Relaxed structures: P-3m1 Ba5Nb4O15(0001) on P-3m1 La2O3(0001)

3 cells of Ba5Nb4O15(0001) on 7 of La2O3(0001), with [01-10] along [5-4-10]; the film is strained by +3.5% and +3.5% in the plane and −2.2% along its normal. The learned potential PET-MAD placed the film on the substrate, for up to three pairs of terminations. DFT then relaxed up to 6 Å on each side of the interface, with the rest of the substrate held and the rest of the film rigid, and the same atoms of each slab alone.

The interface (30 Ba, 42 La, 24 Nb and 153 O atoms), relaxed in r2SCAN+rVV10:
249
Lattice="-1.9621 10.1951 0 -7.8482 -6.7967 0 0 0 53.76" pbc="T T F"
O -7.849 -4.535 6.933
O -5.888 -1.136 6.933
O -1.963 -1.136 6.933
O -7.849 2.262 6.933
O -3.925 2.262 6.933
O -5.887 5.66 6.933
O -1.963 5.66 6.933
La -7.851 -2.271 7.561
La -3.927 -2.271 7.561
La -5.889 1.127 7.561
La -1.965 1.127 7.561
La -7.851 4.525 7.561
La -3.927 4.525 7.561
La -1.965 7.924 7.561
O -7.846 -6.79 9.096
O -5.883 -3.392 9.096
O -7.846 0.007 9.096
O -3.921 0.007 9.096
O -5.883 3.405 9.096
O -1.959 3.405 9.096
O -3.921 6.803 9.096
La -7.851 -4.533 10.59
La -5.889 -1.135 10.59
La -1.965 -1.135 10.59
La -7.851 2.263 10.59
La -3.927 2.263 10.59
La -5.889 5.662 10.59
La -1.965 5.662 10.59
O -7.846 -2.265 11.263
O -3.922 -2.265 11.263
O -5.884 1.134 11.263
O -1.96 1.134 11.263
O -7.846 4.532 11.263
O -3.922 4.532 11.263
O -1.96 7.93 11.263
O -7.848 -4.531 13.029
O -5.886 -1.133 13.029
O -1.962 -1.133 13.029
O -7.848 2.266 13.029
O -3.924 2.266 13.029
O -5.886 5.664 13.029
O -1.962 5.664 13.029
La -7.848 -2.266 13.688
La -3.924 -2.266 13.688
La -5.886 1.133 13.688
La -1.962 1.133 13.688
La -7.848 4.531 13.688
La -3.924 4.531 13.688
La -1.962 7.929 13.688
O -5.886 -3.398 15.178
O -7.848 0 15.178
O -3.924 0 15.178
O 0 0 15.178
O -5.886 3.398 15.178
O -1.962 3.398 15.178
O -3.924 6.797 15.178
La -7.848 -4.531 16.669
La -5.886 -1.133 16.669
La -1.962 -1.133 16.669
La -7.848 2.266 16.669
La -3.924 2.266 16.669
La -5.886 5.664 16.669
La -1.962 5.664 16.669
O -7.848 -2.266 17.327
O -3.924 -2.266 17.327
O -5.886 1.133 17.327
O -1.962 1.133 17.327
O -7.848 4.531 17.327
O -3.924 4.531 17.327
O -1.962 7.929 17.327
O -7.855 -4.594 19.142
O -1.994 -1.155 19.085
O -5.853 -1.143 19.072
O -5.885 5.707 19.07
O -1.909 5.699 19.123
O -7.857 2.261 19.166
O -3.968 2.299 19.17
La -7.791 -2.293 19.732
La -2.008 1.092 19.723
La -3.919 4.62 19.73
La -3.936 -2.266 19.847
La -5.924 1.072 19.792
La -7.774 4.54 19.799
La -2.004 7.974 19.813
O -5.904 -3.542 21.197
O -4.077 0.098 21.239
O -3.78 6.816 21.23
O -7.686 -0.319 21.335
O -0.363 0.004 21.339
O -1.92 3.44 21.271
O -5.739 3.724 21.305
La -7.944 -4.604 22.538
La -3.959 2.404 22.482
La -1.815 5.603 22.611
La -5.911 -1.08 22.937
La -1.927 -1.06 22.949
La -5.841 5.64 22.898
O -3.917 -2.243 23.14
O -2.17 1.22 23.426
O -3.787 4.632 23.404
O -7.752 -2.471 23.477
O -5.725 1.263 23.704
O -7.975 4.677 23.703
O -1.96 7.801 23.726
La -7.825 2.341 24.222
Ba -6.719 -4.088 25.827
Ba -4.169 1.335 25.848
Ba -2.717 6.651 25.94
O -5.709 -1.377 25.992
O -2.328 -0.951 26.005
O -5.615 6.119 26.015
O -7.725 0.703 26.126
O -9.339 3.134 26.105
O -6.374 3.32 26.089
O -1.493 1.757 26.343
O -8.458 -2.002 26.357
O -3.666 4.076 26.377
Nb -7.183 -0.841 26.968
Nb -1.12 0.075 26.959
Nb -5.328 4.561 26.959
Ba -3.896 -2.129 28.068
Ba -7.814 2.399 28.294
Ba -1.92 3.531 28.268
O -6.74 -2.791 28.406
O -5.877 0.167 28.415
O -3.042 0.66 28.404
O -6.872 5.183 28.408
O -3.881 5.928 28.431
O -2.868 8.615 28.404
O -7.733 -5.52 28.483
O -8.87 -0.369 28.483
O -4.912 2.871 28.479
Nb -6.495 -4.397 29.448
Nb -4.549 1.253 29.451
Nb -2.601 6.936 29.464
O -8.147 -3.832 30.663
O -5.205 -3.268 30.66
Ba -7.166 -1 30.661
O -4.222 -0.434 30.662
Ba -1.28 0.133 30.661
O -9.129 1.264 30.66
O -6.185 1.832 30.663
O -3.243 2.396 30.66
O -8.146 4.097 30.662
Ba -5.204 4.664 30.661
O -2.26 5.23 30.662
O -4.223 7.496 30.663
Nb -3.895 -2.132 31.878
Nb -7.819 2.399 31.878
Nb -1.933 3.531 31.878
O -8.527 -2.164 32.884
O -5.48 -1.596 32.882
O -2.64 -1.031 32.884
O -7.493 0.759 32.884
O -1.607 1.892 32.884
O -9.404 2.935 32.882
O -6.565 3.5 32.884
O -3.518 4.068 32.882
O -5.531 6.423 32.884
Ba -6.513 -4.398 33.065
Ba -4.551 1.266 33.065
Ba -2.589 6.93 33.065
Nb -7.166 -0.999 34.329
Nb -1.28 0.134 34.329
Nb -5.204 4.665 34.329
O -7.835 -5.615 35.127
O -6.903 -2.643 35.127
O -8.721 -0.404 35.127
O -5.873 0.049 35.127
O -2.835 0.729 35.127
O -4.941 3.021 35.127
O -6.759 5.26 35.127
O -3.911 5.713 35.127
O -2.979 8.685 35.127
Ba -3.896 -2.133 35.572
Ba -7.82 2.399 35.572
Ba -1.934 3.531 35.572
Ba -6.513 -4.397 37.24
Ba -4.55 1.267 37.24
Ba -2.588 6.931 37.24
O -8.455 -2.055 37.686
O -5.608 -1.589 37.685
O -2.569 -0.922 37.686
O -7.432 0.644 37.685
O -1.546 1.776 37.685
O -9.533 2.942 37.685
O -6.493 3.609 37.686
O -3.646 4.075 37.685
O -5.471 6.308 37.685
Nb -7.166 -1 38.482
Nb -1.279 0.133 38.482
Nb -5.204 4.664 38.482
Ba -3.896 -2.133 39.746
Ba -7.82 2.399 39.746
Ba -1.934 3.531 39.746
O -7.766 -5.506 39.928
O -6.841 -2.76 39.929
O -8.851 -0.401 39.929
O -5.804 0.158 39.928
O -2.964 0.732 39.929
O -4.879 2.904 39.929
O -6.888 5.263 39.929
O -3.842 5.822 39.928
O -2.917 8.568 39.929
Nb -6.511 -4.399 40.934
Nb -4.549 1.266 40.934
Nb -2.587 6.929 40.934
O -5.205 -3.268 42.149
O -9.129 1.264 42.149
O -3.243 2.396 42.149
O -8.147 -3.832 42.152
Ba -7.166 -1 42.15
O -4.222 -0.434 42.151
Ba -1.28 0.133 42.15
O -6.185 1.832 42.152
O -8.146 4.097 42.151
Ba -5.204 4.664 42.15
O -2.26 5.23 42.151
O -4.223 7.496 42.152
Nb -3.896 -2.131 43.354
Nb -7.82 2.4 43.354
Nb -1.934 3.533 43.354
O -8.597 -2.112 44.386
O -5.486 -1.687 44.388
O -2.711 -0.979 44.386
O -7.411 0.796 44.386
O -1.525 1.929 44.386
O -9.41 2.844 44.388
O -6.635 3.552 44.386
O -3.524 3.977 44.388
O -5.449 6.46 44.386
Ba -6.518 -4.395 44.655
Ba -4.556 1.269 44.655
Ba -2.594 6.933 44.655
Nb -7.171 -0.995 45.855
Nb -1.285 0.138 45.855
Nb -5.209 4.669 45.855
O -7.715 -5.805 46.64
O -7.137 -2.649 46.643
O -8.618 -0.194 46.644
O -5.753 -0.141 46.64
O -2.732 0.939 46.644
O -5.175 3.015 46.643
O -6.656 5.47 46.644
O -3.791 5.523 46.64
O -3.213 8.679 46.643
Ba -3.906 -2.128 46.848
Ba -7.83 2.403 46.848
Ba -1.944 3.536 46.848

The strained slab of P-3m1 Ba5Nb4O15(0001) alone (30 Ba, 24 Nb and 90 O atoms), relaxed in r2SCAN+rVV10:
144
Lattice="-1.9621 10.1951 0 -7.8482 -6.7967 0 0 0 34.56" pbc="T T F"
Ba -6.509 -4.385 6.853
Ba -4.551 1.279 6.853
Ba -2.587 6.941 6.852
O -8.57 -1.86 7.046
O -5.709 -1.773 7.048
O -2.685 -0.725 7.046
O -7.216 0.662 7.046
O -1.327 1.795 7.045
O -9.634 2.756 7.049
O -6.608 3.803 7.046
O -3.747 3.891 7.048
O -5.254 6.326 7.046
Nb -7.166 -0.989 7.839
Nb -1.279 0.144 7.839
Nb -5.203 4.674 7.839
Ba -3.895 -2.122 9.037
Ba -7.819 2.409 9.037
Ba -1.932 3.542 9.037
O -7.704 -5.54 9.303
O -6.912 -2.788 9.301
O -8.848 -0.316 9.3
O -5.742 0.125 9.303
O -2.962 0.817 9.3
O -4.95 2.876 9.301
O -6.886 5.347 9.3
O -3.78 5.789 9.303
O -2.988 8.54 9.301
Nb -6.512 -4.39 10.343
Nb -4.549 1.274 10.343
Nb -2.588 6.938 10.343
O -8.148 -3.824 11.538
O -5.205 -3.26 11.534
Ba -7.167 -0.992 11.536
O -4.222 -0.427 11.537
Ba -1.281 0.14 11.536
O -9.129 1.271 11.534
O -6.185 1.84 11.538
O -3.243 2.404 11.534
O -8.146 4.104 11.537
Ba -5.205 4.672 11.536
O -2.26 5.237 11.537
O -4.223 7.504 11.538
Nb -3.896 -2.125 12.753
Nb -7.82 2.406 12.753
Nb -1.934 3.539 12.753
O -8.527 -2.157 13.759
O -5.481 -1.589 13.757
O -2.641 -1.024 13.759
O -7.494 0.766 13.759
O -1.607 1.899 13.759
O -9.405 2.942 13.757
O -6.565 3.507 13.759
O -3.519 4.075 13.757
O -5.532 6.43 13.759
Ba -6.513 -4.391 13.94
Ba -4.551 1.273 13.94
Ba -2.589 6.937 13.94
Nb -7.167 -0.992 15.204
Nb -1.28 0.141 15.204
Nb -5.205 4.672 15.204
O -7.835 -5.608 16.002
O -6.903 -2.636 16.002
O -8.722 -0.396 16.002
O -5.873 0.056 16.002
O -2.835 0.736 16.002
O -4.941 3.028 16.002
O -6.76 5.268 16.002
O -3.911 5.72 16.002
O -2.979 8.692 16.002
Ba -3.897 -2.125 16.447
Ba -7.821 2.406 16.447
Ba -1.935 3.538 16.447
Ba -6.513 -4.389 18.115
Ba -4.551 1.275 18.115
Ba -2.589 6.938 18.115
O -8.455 -2.048 18.561
O -5.609 -1.582 18.56
O -2.569 -0.915 18.561
O -7.433 0.651 18.56
O -1.547 1.784 18.56
O -9.533 2.949 18.56
O -6.493 3.616 18.561
O -3.647 4.082 18.56
O -5.471 6.315 18.56
Nb -7.166 -0.993 19.357
Nb -1.28 0.14 19.357
Nb -5.204 4.671 19.357
Ba -3.897 -2.125 20.621
Ba -7.821 2.406 20.621
Ba -1.935 3.539 20.621
O -7.766 -5.498 20.803
O -6.842 -2.753 20.803
O -8.851 -0.393 20.804
O -5.804 0.166 20.803
O -2.965 0.739 20.804
O -4.88 2.911 20.803
O -6.889 5.27 20.804
O -3.842 5.829 20.803
O -2.918 8.575 20.803
Nb -6.511 -4.391 21.809
Nb -4.549 1.273 21.809
Nb -2.587 6.937 21.809
O -8.148 -3.824 23.027
O -5.205 -3.26 23.023
Ba -7.167 -0.992 23.025
O -4.222 -0.427 23.026
Ba -1.281 0.14 23.025
O -9.129 1.271 23.023
O -6.185 1.84 23.027
O -3.243 2.404 23.023
O -8.146 4.104 23.026
Ba -5.205 4.672 23.025
O -2.26 5.237 23.026
O -4.223 7.504 23.027
Nb -3.897 -2.123 24.228
Nb -7.821 2.408 24.228
Nb -1.935 3.54 24.228
O -8.597 -2.105 25.261
O -5.487 -1.68 25.263
O -2.711 -0.972 25.261
O -7.411 0.803 25.261
O -1.525 1.936 25.261
O -9.411 2.852 25.263
O -6.635 3.559 25.261
O -3.524 3.984 25.263
O -5.449 6.467 25.261
Ba -6.519 -4.388 25.53
Ba -4.556 1.276 25.53
Ba -2.594 6.94 25.53
Nb -7.172 -0.988 26.73
Nb -1.286 0.145 26.73
Nb -5.21 4.676 26.73
O -7.716 -5.798 27.515
O -7.137 -2.641 27.517
O -8.619 -0.187 27.519
O -5.754 -0.134 27.515
O -2.732 0.946 27.519
O -5.175 3.023 27.517
O -6.657 5.477 27.519
O -3.791 5.53 27.515
O -3.213 8.687 27.517
Ba -3.906 -2.12 27.723
Ba -7.83 2.411 27.723
Ba -1.944 3.543 27.723
